Relaxed structures from a DFT study of an adlayer of atomic I on Co/Si-terminated CoSi(100)

They can include metastable forms and reference structures, such as a clean host or a free molecule. Learned potentials proposed many of the starting structures, and made any amorphous part.

A slab (Co48I9Si48), relaxed in rev-vdW-DF2 with the first 48 atoms held:
105
Lattice="12.4992 0 0 -3.1248 9.3744 0 0 0 22.5" pbc="T T F"
Co 0 2.219 6
Co 6.25 2.219 6
Co 3.125 5.344 6
Co 9.374 5.344 6
Co 0 8.469 6
Co 6.25 8.469 6
Si 0.983 0 6.055
Si 7.232 0 6.055
Si 4.107 3.125 6.055
Si 10.357 3.125 6.055
Si 0.983 6.25 6.055
Si 7.232 6.25 6.055
Si 4.687 0.58 6.874
Si 10.937 0.58 6.874
Co 2.468 1.562 6.929
Co 8.718 1.562 6.929
Si 1.562 3.704 6.874
Si 7.812 3.704 6.874
Co -0.657 4.687 6.929
Co 5.593 4.687 6.929
Si -1.562 6.829 6.874
Si 4.687 6.829 6.874
Co 2.468 7.812 6.929
Co 8.718 7.812 6.929
Co 4.687 2.468 8.21
Co 10.937 2.468 8.21
Co 1.562 5.593 8.21
Co 7.812 5.593 8.21
Co -1.562 8.718 8.21
Co 4.687 8.718 8.21
Si 0.58 1.562 8.264
Si 6.829 1.562 8.264
Si 3.704 4.687 8.264
Si 9.954 4.687 8.264
Si 0.58 7.812 8.264
Si 6.829 7.812 8.264
Co 5.344 0 9.139
Co 11.594 0 9.139
Si 3.125 0.983 9.084
Si 9.374 0.983 9.084
Co 2.219 3.125 9.139
Co 8.469 3.125 9.139
Si 0 4.107 9.084
Si 6.25 4.107 9.084
Co -0.906 6.25 9.139
Co 5.344 6.25 9.139
Si 3.125 7.232 9.084
Si 9.374 7.232 9.084
Co -0.011 2.225 10.437
Co 6.277 2.22 10.416
Co 3.151 5.343 10.409
Co 9.365 5.33 10.442
Co 0.02 8.469 10.398
Co 6.265 8.466 10.422
Si 0.981 0.013 10.465
Si 7.244 0 10.477
Si 4.12 3.126 10.457
Si 10.345 3.104 10.531
Si 0.996 6.247 10.46
Si 7.234 6.229 10.504
Si 4.699 0.549 11.294
Si 10.933 0.586 11.344
Co 2.473 1.574 11.302
Si 1.581 3.696 11.291
Co -0.648 4.678 11.348
Co 5.596 4.672 11.327
Si -1.544 6.826 11.282
Si 4.696 6.783 11.331
Co 2.475 7.797 11.306
Co 8.735 1.523 11.369
Si 7.822 3.644 11.37
Co 8.727 7.784 11.359
Co 4.715 2.44 12.545
Co -1.49 8.757 12.541
Co 1.639 5.603 12.563
Co 4.689 8.665 12.578
Co 10.965 2.478 12.725
Si 9.944 4.7 12.741
Co 7.819 5.53 12.679
Si 6.806 7.844 12.714
Si 0.602 1.542 12.772
Si 6.847 1.462 12.796
Si 3.729 4.628 12.799
Si 0.593 7.774 12.751
Si 3.201 0.918 13.463
Co 2.21 3.013 13.502
Si 6.212 3.951 13.483
Si 0.126 4.099 13.47
Co -0.884 6.192 13.479
Si 3.168 7.174 13.512
Si 9.544 7.224 13.48
Co 2.191 9.244 13.488
Co 8.541 9.297 13.465
Co 8.453 2.946 13.639
Co 5.376 6.12 13.619
Si 9.399 0.72 13.748
I 7.658 6.322 15.236
I 10.531 3.179 15.31
I 0.046 0.126 15.85
I 6.869 2.939 15.801
I 4.019 6.12 15.838
I -0.597 6.483 15.946
I 1.514 9.344 15.898
I 2.001 3.072 15.975
I 8.822 0.028 16.254

A slab (Co48I9Si48), relaxed in rev-vdW-DF2 with the first 48 atoms held:
105
Lattice="12.4992 0 0 -3.1248 9.3744 0 0 0 22.5" pbc="T T F"
Co 0 2.219 6
Co 6.25 2.219 6
Co 3.125 5.344 6
Co 9.374 5.344 6
Co 0 8.469 6
Co 6.25 8.469 6
Si 0.983 0 6.055
Si 7.232 0 6.055
Si 4.107 3.125 6.055
Si 10.357 3.125 6.055
Si 0.983 6.25 6.055
Si 7.232 6.25 6.055
Si 4.687 0.58 6.874
Si 10.937 0.58 6.874
Co 2.468 1.562 6.929
Co 8.718 1.562 6.929
Si 1.562 3.704 6.874
Si 7.812 3.704 6.874
Co -0.657 4.687 6.929
Co 5.593 4.687 6.929
Si -1.562 6.829 6.874
Si 4.687 6.829 6.874
Co 2.468 7.812 6.929
Co 8.718 7.812 6.929
Co 4.687 2.468 8.21
Co 10.937 2.468 8.21
Co 1.562 5.593 8.21
Co 7.812 5.593 8.21
Co -1.562 8.718 8.21
Co 4.687 8.718 8.21
Si 0.58 1.562 8.264
Si 6.829 1.562 8.264
Si 3.704 4.687 8.264
Si 9.954 4.687 8.264
Si 0.58 7.812 8.264
Si 6.829 7.812 8.264
Co 5.344 0 9.139
Co 11.594 0 9.139
Si 3.125 0.983 9.084
Si 9.374 0.983 9.084
Co 2.219 3.125 9.139
Co 8.469 3.125 9.139
Si 0 4.107 9.084
Si 6.25 4.107 9.084
Co -0.906 6.25 9.139
Co 5.344 6.25 9.139
Si 3.125 7.232 9.084
Si 9.374 7.232 9.084
Co 0.023 2.217 10.398
Co 6.275 2.22 10.42
Co 9.384 5.348 10.411
Co 3.147 5.368 10.427
Co 0.017 8.461 10.424
Co 6.247 8.451 10.447
Si 4.122 3.145 10.464
Si 10.363 3.127 10.45
Si 7.234 6.25 10.498
Si 0.983 6.265 10.483
Si -2.131 9.347 10.484
Si 4.105 9.345 10.523
Si 4.702 0.558 11.305
Si 10.963 0.556 11.286
Co 2.478 1.546 11.286
Co 8.728 1.52 11.324
Si 1.59 3.682 11.285
Si 7.842 3.678 11.297
Co -0.656 4.66 11.312
Si -1.563 6.8 11.341
Co 8.757 7.793 11.347
Co 5.577 4.706 11.379
Si 4.676 6.828 11.375
Co 2.483 7.799 11.392
Co 4.715 2.488 12.541
Co 10.99 2.487 12.517
Co 1.557 5.565 12.553
Co 7.834 5.572 12.591
Co -1.529 8.714 12.62
Si 0.596 1.539 12.737
Co 4.727 8.692 12.738
Si 6.815 1.518 12.783
Si 3.68 4.687 12.822
Si 9.93 4.652 12.783
Si 0.564 7.746 12.844
Si 6.929 7.735 12.78
Si 3.189 0.903 13.41
Si 9.543 0.932 13.447
Co 2.237 2.977 13.467
Co 8.486 2.958 13.465
Si 0.105 3.988 13.464
Si 6.378 3.978 13.468
Co -0.932 6.133 13.462
Co 2.151 9.325 13.52
Co 8.507 9.33 13.48
Co 5.294 6.268 13.631
Si 2.983 7.086 13.728
Si 9.445 7.166 13.724
I 5.396 8.276 15.321
I 5.405 4.66 15.734
I -0.846 4.863 15.713
I 12.001 0.627 15.862
I 5.337 0.707 15.906
I 8.607 2.601 15.924
I 2.213 2.651 15.908
I 2.33 6.502 16.248
I 8.704 6.557 16.244

A slab (Co48I9Si48), relaxed in rev-vdW-DF2 with the first 48 atoms held:
105
Lattice="12.4992 0 0 -3.1248 9.3744 0 0 0 22.5" pbc="T T F"
Co 0 2.219 6
Co 6.25 2.219 6
Co 3.125 5.344 6
Co 9.374 5.344 6
Co 0 8.469 6
Co 6.25 8.469 6
Si 0.983 0 6.055
Si 7.232 0 6.055
Si 4.107 3.125 6.055
Si 10.357 3.125 6.055
Si 0.983 6.25 6.055
Si 7.232 6.25 6.055
Si 4.687 0.58 6.874
Si 10.937 0.58 6.874
Co 2.468 1.562 6.929
Co 8.718 1.562 6.929
Si 1.562 3.704 6.874
Si 7.812 3.704 6.874
Co -0.657 4.687 6.929
Co 5.593 4.687 6.929
Si -1.562 6.829 6.874
Si 4.687 6.829 6.874
Co 2.468 7.812 6.929
Co 8.718 7.812 6.929
Co 4.687 2.468 8.21
Co 10.937 2.468 8.21
Co 1.562 5.593 8.21
Co 7.812 5.593 8.21
Co -1.562 8.718 8.21
Co 4.687 8.718 8.21
Si 0.58 1.562 8.264
Si 6.829 1.562 8.264
Si 3.704 4.687 8.264
Si 9.954 4.687 8.264
Si 0.58 7.812 8.264
Si 6.829 7.812 8.264
Co 5.344 0 9.139
Co 11.594 0 9.139
Si 3.125 0.983 9.084
Si 9.374 0.983 9.084
Co 2.219 3.125 9.139
Co 8.469 3.125 9.139
Si 0 4.107 9.084
Si 6.25 4.107 9.084
Co -0.906 6.25 9.139
Co 5.344 6.25 9.139
Si 3.125 7.232 9.084
Si 9.374 7.232 9.084
Co 0.02 2.211 10.419
Co 3.147 5.345 10.427
Co 9.391 5.341 10.399
Co 0.021 8.482 10.427
Co 6.256 8.468 10.42
Si 0.988 0.008 10.468
Co 6.249 2.197 10.452
Si 4.112 3.105 10.512
Si 10.372 3.114 10.468
Si 0.996 6.264 10.474
Si 7.235 6.254 10.466
Si 4.105 9.366 10.499
Si 10.949 0.556 11.321
Co 2.493 1.544 11.348
Co 8.752 1.551 11.324
Si 1.566 3.677 11.314
Si 7.834 3.683 11.288
Co 5.615 4.644 11.341
Co -0.65 4.674 11.298
Si -1.551 6.802 11.292
Si 4.719 6.801 11.306
Co 8.699 7.816 11.311
Si 4.685 0.575 11.368
Co 2.455 7.827 11.395
Co 7.861 5.605 12.55
Co 10.985 2.463 12.585
Co 1.58 5.592 12.561
Co -1.575 8.689 12.553
Co 4.705 8.701 12.609
Co 4.73 2.465 12.722
Si 9.963 4.639 12.733
Si 0.567 1.499 12.807
Si 6.902 1.486 12.794
Si 3.684 4.639 12.782
Si 0.551 7.77 12.83
Si 6.823 7.756 12.844
Si 9.424 7.142 13.428
Si 3.038 0.842 13.547
Si 9.434 0.885 13.491
Co 2.187 3.009 13.485
Co 8.515 3.032 13.487
Si 0.071 4.049 13.485
Si 6.427 4.05 13.489
Co -0.941 6.114 13.479
Co 5.355 6.094 13.468
Si 3.246 7.095 13.488
Co 5.263 0.001 13.65
Co 8.464 9.244 13.553
I 5.247 1.991 15.396
I 2.235 7.721 15.792
I 9.049 3.386 15.891
I 1.453 3.593 15.863
I 5.654 5.639 15.933
I -1.638 6.105 15.878
I 11.662 0.048 16.067
I 2.164 0.049 16.572
I 5.556 9.342 16.556

A slab (Co48I10Si48), relaxed in rev-vdW-DF2 with the first 48 atoms held:
106
Lattice="12.4992 0 0 -3.1248 9.3744 0 0 0 22.5" pbc="T T F"
Co 0 2.219 6
Co 6.25 2.219 6
Co 3.125 5.344 6
Co 9.374 5.344 6
Co 0 8.469 6
Co 6.25 8.469 6
Si 0.983 0 6.055
Si 7.232 0 6.055
Si 4.107 3.125 6.055
Si 10.357 3.125 6.055
Si 0.983 6.25 6.055
Si 7.232 6.25 6.055
Si 4.687 0.58 6.874
Si 10.937 0.58 6.874
Co 2.468 1.562 6.929
Co 8.718 1.562 6.929
Si 1.562 3.704 6.874
Si 7.812 3.704 6.874
Co -0.657 4.687 6.929
Co 5.593 4.687 6.929
Si -1.562 6.829 6.874
Si 4.687 6.829 6.874
Co 2.468 7.812 6.929
Co 8.718 7.812 6.929
Co 4.687 2.468 8.21
Co 10.937 2.468 8.21
Co 1.562 5.593 8.21
Co 7.812 5.593 8.21
Co -1.562 8.718 8.21
Co 4.687 8.718 8.21
Si 0.58 1.562 8.264
Si 6.829 1.562 8.264
Si 3.704 4.687 8.264
Si 9.954 4.687 8.264
Si 0.58 7.812 8.264
Si 6.829 7.812 8.264
Co 5.344 0 9.139
Co 11.594 0 9.139
Si 3.125 0.983 9.084
Si 9.374 0.983 9.084
Co 2.219 3.125 9.139
Co 8.469 3.125 9.139
Si 0 4.107 9.084
Si 6.25 4.107 9.084
Co -0.906 6.25 9.139
Co 5.344 6.25 9.139
Si 3.125 7.232 9.084
Si 9.374 7.232 9.084
Co -0.002 2.2 10.442
Co 6.247 2.201 10.441
Co 3.153 5.345 10.406
Co 9.402 5.345 10.406
Co 0.015 8.478 10.419
Co 6.264 8.478 10.419
Si 0.984 0.003 10.484
Si 7.233 0.003 10.484
Si 4.112 3.098 10.505
Si 10.362 3.098 10.505
Si 0.995 6.269 10.454
Si 7.245 6.269 10.454
Si 1.586 3.686 11.283
Si 7.835 3.686 11.283
Co -0.648 4.655 11.307
Co 5.601 4.655 11.307
Si -1.531 6.801 11.287
Si 4.718 6.801 11.287
Si 4.671 0.571 11.363
Si 10.921 0.57 11.363
Co 2.511 1.545 11.35
Co 8.761 1.544 11.351
Co 2.445 7.832 11.369
Co 8.695 7.832 11.368
Co 1.604 5.617 12.516
Co 7.853 5.617 12.516
Co -1.571 8.687 12.572
Co 4.677 8.685 12.572
Si 0.636 1.484 12.747
Si 6.886 1.484 12.747
Co 4.726 2.445 12.715
Co 10.975 2.445 12.714
Si 3.701 4.652 12.76
Si 9.951 4.652 12.759
Si 0.548 7.798 12.812
Si 6.798 7.798 12.812
Si 0.137 4.065 13.419
Si 6.387 4.064 13.418
Co 2.194 3.07 13.477
Co 8.444 3.07 13.477
Co -0.897 6.09 13.469
Co 5.353 6.09 13.469
Si 3.24 7.098 13.455
Si 9.49 7.099 13.455
Co 5.266 0.006 13.622
Co 11.517 0.006 13.622
Si 2.978 0.843 13.736
Si 9.228 0.843 13.735
I 5.387 1.964 15.322
I 11.637 1.962 15.322
I 2.204 7.746 15.702
I 8.455 7.745 15.702
I 2.343 3.828 15.882
I 8.593 3.828 15.882
I -0.9 5.722 15.923
I 5.349 5.723 15.923
I 2.313 0.19 16.281
I 8.561 0.189 16.278

A slab (Co48I10Si48), relaxed in rev-vdW-DF2 with the first 48 atoms held:
106
Lattice="12.4992 0 0 -3.1248 9.3744 0 0 0 22.5" pbc="T T F"
Co 0 2.219 6
Co 6.25 2.219 6
Co 3.125 5.344 6
Co 9.374 5.344 6
Co 0 8.469 6
Co 6.25 8.469 6
Si 0.983 0 6.055
Si 7.232 0 6.055
Si 4.107 3.125 6.055
Si 10.357 3.125 6.055
Si 0.983 6.25 6.055
Si 7.232 6.25 6.055
Si 4.687 0.58 6.874
Si 10.937 0.58 6.874
Co 2.468 1.562 6.929
Co 8.718 1.562 6.929
Si 1.562 3.704 6.874
Si 7.812 3.704 6.874
Co -0.657 4.687 6.929
Co 5.593 4.687 6.929
Si -1.562 6.829 6.874
Si 4.687 6.829 6.874
Co 2.468 7.812 6.929
Co 8.718 7.812 6.929
Co 4.687 2.468 8.21
Co 10.937 2.468 8.21
Co 1.562 5.593 8.21
Co 7.812 5.593 8.21
Co -1.562 8.718 8.21
Co 4.687 8.718 8.21
Si 0.58 1.562 8.264
Si 6.829 1.562 8.264
Si 3.704 4.687 8.264
Si 9.954 4.687 8.264
Si 0.58 7.812 8.264
Si 6.829 7.812 8.264
Co 5.344 0 9.139
Co 11.594 0 9.139
Si 3.125 0.983 9.084
Si 9.374 0.983 9.084
Co 2.219 3.125 9.139
Co 8.469 3.125 9.139
Si 0 4.107 9.084
Si 6.25 4.107 9.084
Co -0.906 6.25 9.139
Co 5.344 6.25 9.139
Si 3.125 7.232 9.084
Si 9.374 7.232 9.084
Co 0.012 2.208 10.407
Co 6.262 2.208 10.408
Si 4.11 3.144 10.448
Si 10.359 3.144 10.448
Co 3.133 5.355 10.431
Co 9.383 5.355 10.431
Co -0.001 8.455 10.443
Co 6.249 8.455 10.443
Si 0.988 6.242 10.498
Si 7.237 6.242 10.498
Si -2.136 9.354 10.493
Si 4.113 9.354 10.493
Si 4.701 0.567 11.297
Si 10.95 0.567 11.297
Co 2.473 1.529 11.321
Co 8.722 1.529 11.321
Si 1.564 3.698 11.286
Si 7.814 3.698 11.286
Co -0.659 4.698 11.321
Co 5.59 4.698 11.321
Si -1.533 6.809 11.321
Si 4.716 6.809 11.321
Co 2.488 7.805 11.389
Co 8.738 7.805 11.389
Co 4.701 2.484 12.533
Co 10.951 2.484 12.533
Co 1.586 5.553 12.65
Co 7.835 5.553 12.65
Si 0.553 1.562 12.694
Si 6.803 1.562 12.694
Si 0.604 7.841 12.719
Si 6.853 7.841 12.72
Co -1.484 8.683 12.711
Co 4.766 8.682 12.71
Si 3.722 4.591 12.815
Si 9.972 4.591 12.814
Co 2.165 3.011 13.433
Co 8.415 3.011 13.432
Si 3.205 7.059 13.434
Si 9.455 7.059 13.434
Si 3.237 1.015 13.492
Si 9.487 1.015 13.491
Si 0.019 3.925 13.452
Si 6.269 3.925 13.453
Co 5.375 0.007 13.625
Co 11.624 0.007 13.625
Co -0.906 6.06 13.68
Co 5.344 6.059 13.681
I 1.256 6.509 15.254
I 7.506 6.51 15.254
I -1.965 8.924 15.267
I 4.287 8.927 15.267
I 1.425 3.048 15.893
I 7.668 3.05 15.891
I 4.397 0.876 15.963
I 10.648 0.882 15.962
I -1.744 5.236 16.049
I 4.504 5.242 16.051
